Relaxed point defects in SnSbSe2Cl (Pnma)

Each is one defect in a periodic cell, named by the atoms that it adds and removes. Nearby atoms may have rearranged, and its site needn't be the most stable one. Unless it was free, the lattice is the bulk crystal's, which may come from another functional.

One Cl vacancy (Cl11Sb12Se24Sn12, charge +1), loosely relaxed in r2SCAN+rVV10:
59
Lattice="0 11.7789 0 0 0 11.8636 12.6251 0 0" pbc="T T T"
Sn 3.935 1.005 0.306
Sn 4.307 4.914 0.52
Sn 4.31 8.862 0.52
Se 11.02 0.973 0.604
Se 11.025 4.881 0.553
Se 11.026 8.842 0.552
Cl 6.713 4.899 1.514
Cl 6.72 8.858 1.509
Sb 12.03 6.859 2.015
Sb 12.049 2.942 2.054
Sb 12.05 10.779 2.053
Se 3.599 2.907 2.324
Se 3.612 10.865 2.324
Se 3.603 6.885 2.363
Se 9.877 6.862 3.516
Se 9.903 2.939 3.568
Se 9.905 10.78 3.568
Sb 5.76 6.88 3.844
Sb 5.727 2.879 3.921
Sb 5.735 10.881 3.925
Cl 0.378 0.978 4.464
Cl 0.375 4.934 4.462
Cl 0.377 8.799 4.464
Se 4.707 4.879 5.289
Se 4.706 8.88 5.287
Se 4.641 0.99 5.427
Sn 10.586 0.972 5.428
Sn 10.573 4.919 5.391
Sn 10.576 8.804 5.394
Sn 2.022 2.951 6.469
Se 7.885 2.956 6.459
Sn 2.072 6.884 6.495
Se 7.899 6.869 6.527
Sn 2.022 10.808 6.472
Se 7.89 10.775 6.462
Cl 12.239 2.974 7.456
Cl 12.305 6.873 7.534
Cl 12.238 10.773 7.457
Sb 6.906 0.977 7.936
Sb 6.878 4.897 7.967
Sb 6.875 8.837 7.967
Se 2.665 0.992 8.34
Se 2.783 4.902 8.332
Se 2.78 8.859 8.335
Se 9.13 0.983 9.367
Se 9.049 4.881 9.482
Se 9.046 8.856 9.484
Sb 0.498 0.988 9.831
Sb 0.642 4.922 9.832
Sb 0.637 8.837 9.839
Cl 5.947 2.874 10.385
Cl 5.955 6.87 10.372
Cl 5.95 10.866 10.382
Se 1.58 2.89 11.339
Sn 8.411 2.892 11.262
Se 1.642 6.876 11.309
Sn 8.411 10.848 11.261
Se 1.581 10.862 11.34
Sn 8.361 6.868 11.367

One Cl vacancy (Cl11Sb12Se24Sn12, charge -1), relaxed in r2SCAN+rVV10:
59
Lattice="0 11.7789 0 0 0 11.8636 12.6251 0 0" pbc="T T T"
Se 10.992 0.971 0.549
Se 10.983 4.888 0.548
Sn 4.22 4.885 0.598
Se 10.985 8.839 0.552
Sn 4.232 8.868 0.585
Sn 4.878 0.989 1.155
Cl 6.638 4.734 1.487
Cl 6.647 9.018 1.484
Sb 12.061 2.937 1.976
Sb 12.039 6.861 1.988
Sb 12.061 10.79 1.985
Se 3.606 6.88 2.431
Se 3.457 2.899 2.47
Se 3.465 10.852 2.469
Se 9.928 2.94 3.535
Se 9.92 6.864 3.536
Se 9.931 10.783 3.542
Sb 5.688 2.678 3.843
Sb 5.688 11.063 3.851
Sb 5.76 6.882 4.047
Cl 0.407 4.905 4.372
Cl 0.413 8.83 4.361
Cl 0.392 0.979 4.454
Sn 10.592 0.976 5.375
Sn 10.642 4.912 5.39
Sn 10.659 8.809 5.399
Se 4.614 0.985 5.508
Se 4.733 5.031 5.521
Se 4.723 8.74 5.513
Se 7.909 2.962 6.43
Sn 2.27 6.876 6.416
Se 7.919 10.774 6.436
Sn 2.049 2.977 6.483
Se 8.001 6.875 6.485
Sn 2.053 10.781 6.486
Cl 12.241 2.974 7.427
Cl 12.238 10.774 7.422
Cl 12.276 6.879 7.454
Sb 6.79 4.926 7.815
Sb 6.796 8.822 7.825
Sb 6.924 0.98 7.904
Se 2.669 0.991 8.327
Se 2.763 4.91 8.356
Se 2.76 8.845 8.355
Se 9.134 0.985 9.332
Se 8.99 4.916 9.457
Se 8.992 8.835 9.47
Sb 0.58 4.921 9.809
Sb 0.578 8.837 9.815
Sb 0.526 0.986 9.868
Cl 5.903 2.92 10.162
Cl 5.898 10.825 10.169
Cl 5.829 6.873 10.457
Sn 8.291 2.913 11.172
Sn 8.292 10.842 11.181
Se 1.601 2.935 11.29
Se 1.599 6.878 11.299
Sn 8.287 6.871 11.303
Se 1.611 10.818 11.288

One Se vacancy (Cl12Sb12Se23Sn12, charge +2), relaxed in r2SCAN+rVV10:
59
Lattice="0 11.7789 0 0 0 11.8636 12.6251 0 0" pbc="T T T"
Sn 4.302 4.912 0.397
Sn 4.302 8.844 0.402
Sn 4.33 0.98 0.455
Se 11.039 0.974 0.515
Se 10.968 4.895 0.546
Se 10.976 8.839 0.543
Cl 6.92 4.802 1.329
Cl 6.918 8.953 1.325
Cl 6.715 0.98 1.606
Sb 12.023 2.93 2.014
Sb 12.028 10.801 2.015
Sb 11.949 6.865 2.053
Se 3.652 2.973 2.332
Se 3.82 6.875 2.285
Se 3.648 10.77 2.338
Se 9.848 2.926 3.502
Se 9.856 10.798 3.504
Se 9.815 6.868 3.571
Sb 5.781 3.049 3.809
Sb 5.779 10.694 3.821
Sb 5.867 6.87 4.014
Cl 0.35 0.983 4.375
Cl 0.287 4.903 4.435
Cl 0.299 8.836 4.449
Se 4.7 0.988 5.214
Sn 10.567 0.974 5.347
Se 4.709 4.924 5.344
Se 4.705 8.811 5.349
Sn 10.513 4.878 5.386
Sn 10.521 8.852 5.392
Sn 2.001 2.971 6.488
Sn 1.991 6.875 6.458
Sn 2.001 10.789 6.483
Se 7.873 6.854 6.641
Se 7.896 10.86 6.623
Se 7.918 2.846 6.657
Sb 6.309 0.967 7.443
Cl 12.216 6.872 7.438
Cl 12.252 2.948 7.461
Cl 12.25 10.805 7.459
Sb 6.848 4.853 8.071
Sb 6.841 8.86 8.059
Se 2.74 0.991 8.317
Se 2.736 4.925 8.321
Se 2.732 8.832 8.313
Se 9.031 4.81 9.536
Se 9.029 8.922 9.52
Sb 0.608 8.83 9.847
Sb 0.631 0.986 9.888
Sb 0.61 4.919 9.852
Cl 6.045 2.802 10.422
Cl 5.984 6.867 10.399
Cl 6.043 10.929 10.402
Se 1.642 2.968 11.34
Sn 8.48 6.873 11.302
Se 1.641 10.779 11.334
Se 1.608 6.875 11.356
Sn 8.32 3.095 11.635
Sn 8.316 10.646 11.609

One Se vacancy (Cl12Sb12Se23Sn12, charge -2), loosely relaxed in r2SCAN+rVV10:
59
Lattice="0 11.7789 0 0 0 11.8636 12.6251 0 0" pbc="T T T"
Se 10.985 0.969 0.519
Se 11.016 4.907 0.533
Se 11.014 8.818 0.526
Sn 4.17 1.033 0.587
Sn 4.282 8.802 0.558
Sn 4.202 4.788 0.89
Cl 6.686 1.056 1.282
Cl 6.728 8.797 1.372
Cl 6.642 4.872 1.582
Sb 12.063 2.929 1.958
Sb 12.074 6.86 1.976
Sb 12.043 10.797 1.966
Se 3.643 10.821 2.376
Se 3.565 6.921 2.516
Se 3.378 2.755 2.598
Se 9.917 2.936 3.518
Se 9.95 6.854 3.546
Se 9.913 10.794 3.526
Sb 5.769 11.133 3.943
Sb 5.761 7.046 4.044
Cl 0.38 4.9 4.346
Cl 0.383 8.844 4.34
Cl 0.373 0.967 4.382
Sb 5.081 2.188 4.651
Sn 10.593 0.993 5.374
Sn 10.637 4.881 5.396
Sn 10.632 8.827 5.387
Se 4.785 9.095 5.397
Se 4.724 5.348 5.638
Sn 2.305 2.868 6.299
Sn 2.247 6.796 6.376
Sn 2.169 10.741 6.378
Se 7.685 2.883 6.46
Se 7.997 6.923 6.486
Se 7.896 10.903 6.525
Cl 12.346 10.763 7.337
Cl 12.249 6.851 7.431
Cl 12.245 2.898 7.568
Sb 6.803 4.972 7.887
Sb 6.888 8.865 7.904
Sb 6.866 0.997 8.108
Se 2.848 0.952 8.225
Se 2.787 4.864 8.274
Se 2.826 8.827 8.283
Se 9.052 4.894 9.376
Se 9.026 8.874 9.468
Se 9.027 0.995 9.558
Sb 0.627 0.963 9.684
Sb 0.569 4.887 9.677
Sb 0.664 8.803 9.776
Cl 5.916 3.024 10.254
Cl 5.893 6.85 10.307
Cl 5.901 10.753 10.354
Se 1.555 2.921 11.192
Se 1.651 6.825 11.224
Sn 8.325 6.835 11.229
Se 1.652 10.791 11.24
Sn 8.301 3.033 11.331
Sn 8.292 10.783 11.422

One Se vacancy (Cl12Sb12Se23Sn12, charge -1, atomic moments summing to 0.5 μB), loosely relaxed in r2SCAN+rVV10:
59
Lattice="0 11.7789 0 0 0 11.8636 12.6251 0 0" pbc="T T T"
Sn 4.255 1.012 0.537
Se 11.01 0.968 0.513
Se 11.027 4.905 0.526
Sn 4.317 8.781 0.522
Se 11.018 8.813 0.531
Sn 4.302 4.819 0.882
Cl 6.728 1.048 1.329
Cl 6.766 8.798 1.328
Cl 6.715 4.904 1.604
Sb 12.051 2.93 1.975
Sb 12.075 6.859 1.981
Sb 12.047 10.787 1.978
Se 3.672 10.808 2.33
Se 3.605 6.923 2.499
Se 3.524 2.729 2.604
Se 9.894 2.937 3.495
Se 9.953 6.851 3.542
Se 9.911 10.782 3.517
Sb 5.822 11.062 3.84
Sb 5.778 7.061 4.069
Cl 0.352 0.983 4.399
Cl 0.382 4.871 4.403
Cl 0.392 8.849 4.36
Sb 4.896 2.013 4.742
Sn 10.556 0.988 5.353
Sn 10.604 4.876 5.387
Sn 10.635 8.82 5.393
Se 4.772 9.144 5.374
Se 4.705 5.347 5.615
Sn 2.099 2.91 6.45
Se 7.642 2.896 6.38
Sn 2.198 6.804 6.37
Sn 2.121 10.76 6.402
Se 7.981 6.941 6.475
Se 7.877 10.901 6.492
Cl 12.321 10.772 7.365
Cl 12.271 2.906 7.462
Cl 12.24 6.846 7.46
Sb 6.774 4.981 7.844
Sb 6.871 8.878 7.892
Sb 6.889 1.003 8.08
Se 2.808 0.96 8.273
Se 2.737 4.879 8.295
Se 2.813 8.83 8.27
Se 9.036 4.896 9.334
Se 9.015 8.881 9.445
Se 9.042 1.028 9.507
Sb 0.639 0.954 9.802
Sb 0.555 4.897 9.774
Sb 0.653 8.796 9.759
Cl 5.925 3.024 10.269
Cl 5.889 6.832 10.322
Cl 5.914 10.79 10.36
Se 1.619 2.933 11.249
Se 1.652 6.835 11.241
Sn 8.34 6.837 11.208
Sn 8.323 3.06 11.303
Se 1.664 10.768 11.258
Sn 8.322 10.796 11.392

One Sb vacancy (Cl12Sb11Se24Sn12, charge -3), relaxed in r2SCAN+rVV10:
59
Lattice="0 11.7789 0 0 0 11.8636 12.6251 0 0" pbc="T T T"
Sn 4.379 0.98 0.517
Se 11.173 0.973 0.627
Sn 4.311 4.885 0.561
Se 11.08 4.887 0.621
Se 11.076 8.839 0.625
Sn 4.313 8.856 0.562
Cl 6.746 0.982 1.605
Cl 6.674 4.989 1.613
Cl 6.672 8.76 1.62
Sb 12.19 2.958 2.076
Sb 12.191 10.76 2.079
Sb 12 6.859 2.175
Se 3.577 2.931 2.366
Se 3.496 6.872 2.417
Se 3.574 10.809 2.368
Se 9.998 2.916 3.53
Se 9.736 6.862 3.502
Se 9.996 10.809 3.528
Sb 5.625 6.87 3.936
Sb 5.75 2.944 3.977
Sb 5.753 10.8 3.971
Cl 0.419 4.936 4.406
Cl 0.416 8.8 4.406
Cl 0.383 0.981 4.505
Se 4.591 4.881 5.385
Sn 10.343 4.867 5.446
Se 4.593 8.864 5.38
Sn 10.342 8.859 5.448
Se 4.796 0.981 5.471
Sn 10.507 0.972 5.463
Se 8.002 3.228 6.102
Se 7.998 10.501 6.099
Sn 1.993 2.954 6.446
Sn 1.943 6.88 6.427
Sn 1.996 10.809 6.444
Se 7.742 6.863 6.516
Cl 12.197 2.952 7.443
Cl 12.199 10.795 7.442
Cl 12.226 6.877 7.531
Sb 6.931 4.748 7.844
Sb 6.93 8.979 7.84
Se 2.657 0.99 8.307
Se 2.663 4.92 8.3
Se 2.665 8.841 8.299
Se 9.007 0.98 9.4
Se 9.118 4.865 9.363
Se 9.115 8.865 9.36
Sb 0.517 0.988 9.87
Sb 0.55 4.919 9.866
Sb 0.551 8.841 9.865
Cl 6.002 6.871 10.321
Cl 5.95 2.974 10.573
Cl 5.956 10.762 10.564
Sn 8.505 2.837 11.204
Sn 8.423 6.865 11.162
Sn 8.504 10.894 11.202
Se 1.641 2.951 11.276
Se 1.619 6.878 11.292
Se 1.64 10.804 11.278

One Sb vacancy (Cl12Sb11Se24Sn12, charge -2, atomic moments summing to 0.7 μB), relaxed in r2SCAN+rVV10:
59
Lattice="0 11.7789 0 0 0 11.8636 12.6251 0 0" pbc="T T T"
Sn 4.386 0.987 0.537
Se 11.097 0.966 0.646
Sn 4.312 4.88 0.572
Se 11.032 4.865 0.627
Sn 4.309 8.871 0.575
Se 11.038 8.851 0.627
Cl 6.786 0.984 1.576
Cl 6.707 4.959 1.574
Cl 6.698 8.786 1.582
Sb 12.143 2.949 2.085
Sb 12.14 10.759 2.093
Sb 11.932 6.854 2.192
Se 3.616 2.923 2.396
Se 3.535 6.874 2.411
Se 3.62 10.831 2.398
Se 9.696 6.862 3.533
Se 9.967 2.915 3.556
Se 9.966 10.804 3.559
Sb 5.657 6.872 3.933
Sb 5.786 2.944 4.005
Sb 5.791 10.805 4.007
Cl 0.391 4.939 4.387
Cl 0.393 8.795 4.392
Cl 0.382 0.977 4.488
Se 4.634 4.893 5.399
Se 4.635 8.854 5.395
Se 4.844 0.984 5.502
Sn 10.53 0.973 5.475
Sn 10.335 4.862 5.477
Sn 10.338 8.862 5.481
Se 8.012 3.183 6.199
Se 8.002 10.55 6.204
Sn 2.012 2.971 6.411
Sn 1.947 6.884 6.409
Sn 2.016 10.805 6.411
Se 7.754 6.867 6.534
Cl 12.217 2.959 7.426
Cl 12.22 10.792 7.428
Cl 12.233 6.877 7.524
Sb 6.876 4.757 7.841
Sb 6.865 8.97 7.839
Se 2.678 0.997 8.273
Se 2.678 4.926 8.289
Se 2.678 8.838 8.285
Se 8.949 0.966 9.321
Se 9.081 4.871 9.376
Se 9.073 8.847 9.375
Sb 0.56 0.992 9.84
Sb 0.569 4.918 9.854
Sb 0.57 8.85 9.851
Cl 6.005 6.866 10.334
Cl 5.991 2.956 10.521
Cl 5.986 10.767 10.529
Sn 8.492 2.839 11.101
Sn 8.489 10.88 11.107
Sn 8.402 6.86 11.21
Se 1.641 2.947 11.276
Se 1.605 6.882 11.297
Se 1.643 10.816 11.276

One Sn vacancy (Cl12Sb12Se24Sn11, charge -2), relaxed in r2SCAN+rVV10:
59
Lattice="0 11.7789 0 0 0 11.8636 12.6251 0 0" pbc="T T T"
Se 11.062 0.975 0.55
Sn 4.14 4.839 0.624
Se 11.035 4.903 0.571
Se 11.037 8.828 0.571
Sn 4.142 8.913 0.625
Cl 6.621 4.922 1.477
Cl 6.621 8.828 1.479
Cl 6.83 0.989 1.7
Sb 12.109 2.937 2.001
Sb 12.088 6.865 2.011
Sb 12.108 10.791 2.005
Se 3.443 2.92 2.362
Se 3.443 10.829 2.366
Se 3.5 6.875 2.464
Se 9.953 2.938 3.521
Se 9.941 6.863 3.54
Se 9.946 10.79 3.517
Sb 5.585 2.914 3.718
Sb 5.587 10.839 3.716
Sb 5.652 6.876 3.975
Cl 0.405 0.979 4.406
Cl 0.403 4.902 4.405
Cl 0.398 8.844 4.396
Se 4.732 0.987 5.337
Sn 10.591 0.973 5.378
Sn 10.608 4.895 5.397
Sn 10.606 8.833 5.393
Se 4.751 4.912 5.46
Se 4.758 8.843 5.464
Sn 2.097 2.966 6.407
Sn 2.118 6.886 6.4
Sn 2.102 10.802 6.407
Se 7.991 2.918 6.512
Se 7.998 6.862 6.519
Se 7.994 10.81 6.516
Cl 12.264 2.945 7.379
Cl 12.251 6.881 7.355
Cl 12.267 10.807 7.377
Sb 6.961 0.975 7.987
Sb 6.957 4.881 7.968
Sb 6.962 8.846 7.971
Se 2.739 0.994 8.281
Se 2.704 4.927 8.293
Se 2.711 8.841 8.295
Se 9.077 4.875 9.54
Se 9.085 8.852 9.538
Se 9.037 0.977 9.593
Sb 0.589 0.992 9.805
Sb 0.545 4.909 9.802
Sb 0.555 8.864 9.807
Cl 5.906 2.92 10.339
Cl 5.968 6.867 10.286
Cl 5.907 10.804 10.332
Se 1.625 2.96 11.246
Se 1.591 6.881 11.245
Sn 8.34 6.862 11.315
Se 1.636 10.807 11.251
Sn 8.221 10.811 11.447
Sn 8.216 2.91 11.458

One interstitial Cl atom (Cl13Sb12Se24Sn12, charge +1), loosely relaxed in r2SCAN+rVV10:
61
Lattice="0 11.7789 0 0 0 11.8636 12.6251 0 0" pbc="T T T"
Se 11.151 1.063 0.616
Sn 4.189 4.95 0.556
Se 11.035 4.935 0.578
Se 11.157 8.805 0.611
Cl 8.585 10.824 0.599
Sn 4.137 1.025 0.706
Sn 4.124 8.864 0.714
Cl 6.68 4.948 1.452
Cl 6.492 1.145 1.803
Cl 6.482 8.749 1.805
Sb 12.161 3.017 2.036
Sb 12.165 6.852 2.034
Sb 12.143 10.823 2.058
Se 3.439 3.023 2.477
Se 3.424 6.863 2.489
Se 3.434 10.837 2.583
Se 9.987 2.987 3.557
Se 9.99 6.891 3.555
Se 9.985 10.824 3.583
Sb 5.726 10.832 3.842
Sb 5.642 3.081 3.937
Sb 5.634 6.81 3.937
Cl 0.413 1.023 4.487
Cl 0.422 8.859 4.497
Cl 0.436 4.943 4.626
Se 4.696 1.044 5.379
Sn 10.627 1.025 5.396
Sn 10.605 4.942 5.418
Se 4.69 8.853 5.379
Sn 10.63 8.85 5.398
Se 4.528 4.944 5.475
Se 7.857 3.059 6.421
Se 7.85 6.787 6.422
Se 7.845 10.811 6.463
Sn 2.006 2.985 6.56
Sn 2.008 6.919 6.561
Sn 2.034 10.845 6.594
Cl 12.243 10.839 7.524
Sb 6.606 1.089 7.617
Cl 12.222 2.961 7.565
Cl 12.225 6.927 7.563
Sb 6.607 8.761 7.624
Sb 6.789 4.923 7.988
Se 2.745 1.023 8.423
Se 2.712 4.949 8.392
Se 2.744 8.888 8.42
Se 9.043 1.216 9.195
Se 9.04 8.638 9.193
Se 8.936 4.927 9.575
Sb 0.588 1.028 9.942
Sb 0.558 4.956 9.889
Sb 0.591 8.883 9.946
Cl 5.932 10.816 10.113
Sn 8.356 10.816 10.188
Cl 5.849 2.907 10.408
Cl 5.847 6.961 10.394
Sn 8.242 2.908 11.383
Se 1.641 3.013 11.353
Se 1.646 6.894 11.352
Sn 8.236 6.943 11.381
Se 1.648 10.844 11.387

One interstitial Cl atom (Cl13Sb12Se24Sn12, charge -1), relaxed in r2SCAN+rVV10:
61
Lattice="0 11.7789 0 0 0 11.8636 12.6251 0 0" pbc="T T T"
Se 10.874 0.967 0.509
Se 10.898 4.984 0.486
Se 10.916 8.768 0.499
Sn 4.352 4.927 0.576
Sn 4.342 8.837 0.567
Sn 4.122 0.996 0.738
Cl 6.796 4.963 1.485
Cl 6.785 8.797 1.468
Cl 6.734 0.989 1.625
Cl 1.535 0.999 1.73
Sb 11.996 2.949 1.88
Sb 11.999 10.782 1.91
Sb 12.006 6.865 1.95
Se 3.651 6.883 2.428
Se 3.775 3.075 2.519
Se 3.764 10.689 2.511
Se 9.842 2.938 3.486
Se 9.896 6.863 3.539
Se 9.836 10.791 3.489
Sb 5.95 2.988 3.959
Sb 5.806 6.891 3.969
Sb 5.937 10.783 3.955
Cl 0.378 4.85 4.388
Cl 0.372 8.888 4.384
Cl 0.244 0.981 4.645
Se 4.837 0.996 5.331
Sn 10.42 0.978 5.34
Sn 10.581 4.87 5.347
Se 4.817 4.928 5.428
Se 4.808 8.85 5.432
Sn 10.577 8.857 5.351
Sn 2.045 6.885 6.36
Sn 2 2.935 6.459
Se 7.995 6.864 6.541
Sn 1.997 10.829 6.461
Se 7.964 2.944 6.561
Se 7.967 10.78 6.56
Cl 12.218 6.877 7.198
Cl 12.226 2.97 7.472
Cl 12.223 10.778 7.473
Sb 6.882 0.971 7.965
Sb 6.896 4.919 7.976
Sb 6.907 8.81 7.984
Se 2.667 4.948 8.264
Se 2.67 8.816 8.268
Se 2.674 0.993 8.357
Se 9.034 0.977 9.472
Se 9.062 4.886 9.471
Se 9.074 8.846 9.475
Sb 0.487 0.988 9.827
Sb 0.503 5.003 9.774
Sb 0.513 8.756 9.783
Cl 5.936 6.867 10.342
Cl 5.917 10.795 10.347
Cl 5.917 2.944 10.354
Sn 8.323 2.933 11.325
Se 1.442 3.056 11.252
Se 1.615 6.874 11.297
Sn 8.4 6.866 11.33
Se 1.451 10.705 11.256
Sn 8.324 10.8 11.328

One interstitial Se atom (Cl12Sb12Se25Sn12, charge -2), relaxed in r2SCAN+rVV10:
61
Lattice="0 11.7789 0 0 0 11.8636 12.6251 0 0" pbc="T T T"
Se 10.839 5.142 0.199
Se 10.872 8.75 0.291
Se 10.971 0.907 0.419
Sn 4.422 4.978 0.481
Sn 4.388 8.827 0.481
Sn 3.918 1.018 0.746
Cl 6.834 4.951 1.484
Cl 6.793 8.837 1.458
Cl 6.584 0.994 1.638
Sb 12.219 2.867 1.74
Sb 11.945 6.888 1.749
Sb 12.273 10.832 1.819
Se 1.373 1.045 2.389
Se 3.713 3.174 2.437
Se 3.684 6.898 2.35
Se 3.665 10.636 2.442
Se 10.037 2.848 3.462
Se 9.881 6.855 3.46
Se 10.042 10.834 3.474
Sb 5.878 2.987 3.903
Sb 5.838 10.808 3.907
Sb 5.792 6.91 3.956
Cl 0.451 4.842 4.424
Cl 0.435 8.858 4.462
Sn 10.628 4.853 5.231
Cl 0.219 0.934 5.306
Se 4.706 1.02 5.261
Sn 10.612 8.836 5.258
Sn 10.295 0.955 5.398
Se 4.74 4.942 5.359
Se 4.719 8.856 5.379
Sn 2.001 2.952 6.547
Se 7.882 2.967 6.474
Sn 2.096 6.872 6.488
Se 7.897 6.854 6.523
Se 7.872 10.767 6.462
Sn 2.014 10.762 6.587
Cl 12.265 6.871 7.328
Cl 12.251 3.099 7.689
Cl 12.263 10.618 7.739
Sb 6.859 0.973 7.889
Sb 6.783 4.919 7.955
Sb 6.822 8.803 7.975
Se 2.726 0.984 8.395
Se 2.75 4.94 8.366
Se 2.753 8.784 8.407
Se 9.029 0.982 9.373
Se 8.981 4.865 9.397
Se 9.046 8.873 9.374
Sb 0.492 0.974 9.809
Sb 0.527 5.031 9.842
Sb 0.54 8.715 9.885
Cl 5.861 6.889 10.172
Cl 5.891 2.89 10.344
Cl 5.896 10.837 10.295
Sn 8.338 10.801 11.244
Sn 8.325 2.932 11.262
Se 1.502 3.006 11.256
Sn 8.545 6.886 11.314
Se 1.523 10.751 11.285
Se 1.68 6.853 11.415

One interstitial Se atom (Cl12Sb12Se25Sn12, charge -1, atomic moments summing to 0.7 μB), loosely relaxed in r2SCAN+rVV10:
61
Lattice="0 11.7789 0 0 0 11.8636 12.6251 0 0" pbc="T T T"
Se 10.868 5.141 0.282
Se 10.927 1.037 0.416
Sn 4.345 4.951 0.447
Sn 4.391 8.796 0.449
Se 10.929 8.799 0.454
Sn 4.035 0.963 0.655
Cl 6.758 4.918 1.451
Cl 6.799 8.81 1.45
Cl 6.616 0.988 1.572
Sb 12.224 2.913 1.778
Sb 11.998 6.859 1.842
Sb 12.102 10.929 1.808
Se 3.661 6.876 2.333
Se 1.381 1.003 2.38
Se 3.645 3.072 2.405
Se 3.711 10.63 2.401
Se 10.061 2.882 3.48
Se 9.924 6.848 3.509
Se 10 10.867 3.49
Sb 5.81 2.957 3.925
Sb 5.773 6.875 3.912
Sb 5.854 10.781 3.894
Cl 0.418 8.927 4.333
Cl 0.452 4.838 4.423
Cl 0.211 0.942 5.262
Se 4.694 0.967 5.274
Sn 10.642 4.858 5.302
Sn 10.647 8.847 5.286
Sn 10.322 0.997 5.433
Se 4.711 4.927 5.352
Se 4.754 8.834 5.364
Sn 1.996 2.97 6.538
Se 7.862 2.97 6.469
Sn 2.1 6.884 6.462
Se 7.944 6.854 6.51
Se 7.915 10.76 6.492
Sn 2.005 10.763 6.553
Cl 12.265 6.899 7.289
Cl 12.237 3.092 7.682
Cl 12.248 10.614 7.707
Sb 6.859 0.97 7.899
Sb 6.815 4.931 7.941
Sb 6.873 8.797 7.949
Se 2.707 0.977 8.373
Se 2.735 4.963 8.352
Se 2.763 8.788 8.392
Se 9.015 0.997 9.391
Se 8.989 4.881 9.427
Se 9.054 8.856 9.433
Sb 0.496 0.975 9.791
Sb 0.53 5.023 9.848
Sb 0.578 8.73 9.858
Cl 5.898 2.893 10.317
Cl 5.894 6.842 10.273
Cl 5.919 10.835 10.316
Se 1.506 3.002 11.246
Sn 8.311 2.938 11.289
Sn 8.481 6.862 11.329
Se 1.496 10.749 11.293
Sn 8.333 10.823 11.266
Se 1.685 6.859 11.404

One interstitial Sb atom (Cl12Sb13Se24Sn12, charge +3), relaxed in r2SCAN+rVV10:
61
Lattice="0 11.7789 0 0 0 11.8636 12.6251 0 0" pbc="T T T"
Se 11.352 0.943 0.544
Sn 4.263 4.872 0.561
Se 11.095 4.906 0.597
Se 11.097 8.808 0.61
Sn 4.266 8.883 0.551
Sn 3.756 0.992 0.753
Cl 6.697 4.82 1.509
Cl 6.703 8.949 1.494
Cl 6.171 1.007 1.55
Sb 9.047 0.957 1.832
Sb 12.344 3.053 2.004
Sb 12.354 10.64 2.028
Sb 12.135 6.852 2.069
Se 3.607 6.881 2.376
Se 3.37 3.046 2.56
Se 3.371 10.713 2.553
Se 10.06 2.908 3.469
Se 10.069 10.797 3.487
Se 9.957 6.851 3.596
Sb 5.746 6.881 3.897
Sb 5.613 2.974 3.956
Sb 5.608 10.788 3.954
Cl 0.45 0.978 4.421
Cl 0.359 4.837 4.37
Cl 0.356 8.869 4.387
Se 4.683 0.99 5.463
Sn 10.733 0.97 5.52
Se 4.731 4.983 5.451
Sn 10.626 4.985 5.512
Sn 10.614 8.7 5.537
Se 4.73 8.78 5.453
Sn 2.071 2.991 6.442
Se 7.931 2.97 6.444
Sn 2.088 6.875 6.449
Sn 2.059 10.771 6.421
Se 7.946 10.767 6.438
Se 8.026 6.869 6.559
Cl 12.037 6.841 7.177
Cl 12.227 2.942 7.385
Cl 12.22 10.813 7.37
Sb 6.889 0.977 7.845
Sb 6.912 4.9 7.958
Sb 6.923 8.849 7.958
Se 2.764 0.982 8.276
Se 2.649 4.941 8.337
Se 2.634 8.822 8.323
Se 9.138 0.982 9.334
Se 9.07 4.933 9.553
Se 9.059 8.824 9.566
Sb 0.599 0.996 9.652
Sb 0.503 4.995 9.884
Sb 0.503 8.771 9.887
Cl 6.016 2.888 10.332
Cl 5.905 6.875 10.435
Cl 5.981 10.899 10.365
Sn 8.392 2.893 11.138
Sn 8.365 10.864 11.139
Se 1.554 2.962 11.225
Se 1.543 10.802 11.234
Se 1.656 6.879 11.342
Sn 8.247 6.868 11.5

One interstitial Sb atom (Cl12Sb13Se24Sn12, charge +2, atomic moments summing to 0.5 μB), loosely relaxed in r2SCAN+rVV10:
61
Lattice="0 11.7789 0 0 0 11.8636 12.6251 0 0" pbc="T T T"
Se 11.142 0.961 0.467
Se 11.117 4.908 0.558
Se 11.121 8.806 0.56
Sn 4.295 4.853 0.671
Sn 4.298 8.916 0.65
Sn 3.404 1.002 1.026
Cl 5.904 1.029 1.016
Cl 6.714 4.818 1.633
Cl 6.718 8.963 1.61
Sb 12.306 10.774 1.845
Sb 12.288 2.933 1.853
Sb 12.154 6.854 2.062
Sb 8.63 0.944 2.384
Se 3.646 6.889 2.433
Se 3.4 3.097 2.726
Se 3.407 10.675 2.71
Se 10.059 2.892 3.468
Se 10.085 10.804 3.475
Se 9.983 6.857 3.57
Sb 5.846 6.885 3.904
Sb 5.725 2.916 4.025
Sb 5.715 10.847 4.028
Cl 0.337 4.809 4.348
Cl 0.454 0.973 4.43
Cl 0.345 8.899 4.357
Se 4.71 0.995 5.532
Sn 10.743 0.968 5.527
Se 4.852 4.978 5.462
Sn 10.626 5.001 5.522
Sn 10.628 8.7 5.537
Se 4.839 8.784 5.469
Sn 2.126 6.857 6.346
Sn 2.053 2.972 6.415
Sn 2.044 10.772 6.405
Se 7.938 2.95 6.461
Se 8.129 6.873 6.485
Se 7.956 10.784 6.462
Cl 12.077 6.845 7.108
Cl 12.22 2.942 7.381
Cl 12.215 10.799 7.378
Sb 6.896 0.976 7.921
Sb 6.978 4.944 7.944
Sb 6.99 8.807 7.953
Se 2.657 8.784 8.249
Se 2.716 0.98 8.269
Se 2.674 4.953 8.263
Se 9.109 0.987 9.41
Se 9.122 4.927 9.521
Se 9.119 8.836 9.547
Sb 0.567 0.985 9.712
Sb 0.548 5.026 9.844
Sb 0.542 8.718 9.843
Cl 5.976 3.035 10.106
Cl 5.949 10.74 10.142
Cl 5.929 6.876 10.526
Sn 8.291 2.924 11.196
Se 1.603 2.99 11.183
Se 1.603 10.751 11.177
Sn 8.273 10.845 11.207
Se 1.736 6.871 11.317
Sn 8.342 6.872 11.405
